LiInGa4Se8 (P-42m)

LiInGa4Se8 was built from CuInGa4Se8 (P-42m; itself a constructed crystal) by replacing Cu by Li.

How was it computed?
GPAW relaxed the cell in PBEsol, with GPAW's PBE PAW data sets, plane waves to 550 eV, Gaussian smearing of 0.1 eV. That geometry also served for the hybrid HSE06 (VASP). A copy was also relaxed with the machine-learned potential PET-OMAD-S.

Computing times, on virtual CPUs of a shared Intel Xeon server
Method | k-points | One run
PBEsol (GPAW) | 6×6×3 | 2.8 min on 2 CPUs
r2SCAN (VASP) | 6×6×3 | not given
TASK (VASP) | 6×6×3 | not given
PBEsol0 (VASP) | 3×3×2 | not given
HSE06 (VASP) | 6×6×4 | not given
PET-OMAD-S | n/a | under 1 s on 1 CPU
One run is the wall time to compute the 14-atom cell from scratch, at fixed geometry with those k-points, plus any analysis of its bands, orbitals and charges, which differs between methods. HSE06 (VASP) takes its exact exchange from every second k-point along each axis.

Where are the atoms?
The crystal is tetragonal (P-42m). Its primitive cell in POSCAR format:
LiInGa4Se8
1.0
5.4651 0 0
0 5.4651 0
0 0 11.5932
Li Ga Se In
1 4 8 1
Direct
0 0 0
0 0.5 0.2447
0.5 0 0.7553
0 0.5 0.7553
0.5 0 0.2447
0.2176 0.2176 0.3787
0.2176 0.7824 0.6213
0.7824 0.7824 0.3787
0.7824 0.2176 0.6213
0.2698 0.2698 0.8769
0.2698 0.7302 0.1231
0.7302 0.7302 0.8769
0.7302 0.2698 0.1231
0.5 0.5 0.5

What does the calculation predict?
Property | Method and value
Band gap (eV) | PBEsol gives 0.72, HSE06 gives 1.76
Formation energy (eV/atom) | PBEsol gives −0.633, PET-OMAD-S gives −0.632
Volume per atom (Å³) | PBEsol gives 24.73, PET-OMAD-S gives 24.58
Bulk modulus (GPa) | PBEsol gives 34, PET-OMAD-S gives 33

In PBEsol the gap is indirect; the valence edge is mainly Se p; the conduction edge is mainly Ga s, Se p and Se s. Local-orbital BLYP in the program SIESTA disagrees on the volume per atom, giving 28.26 Å³. The hybrid PBEsol0 in the program VASP disagrees on the band gap, giving 2.29 eV.

What is known of its stability?
At 0 K, PBEsol finds no imaginary vibration at the zone centre.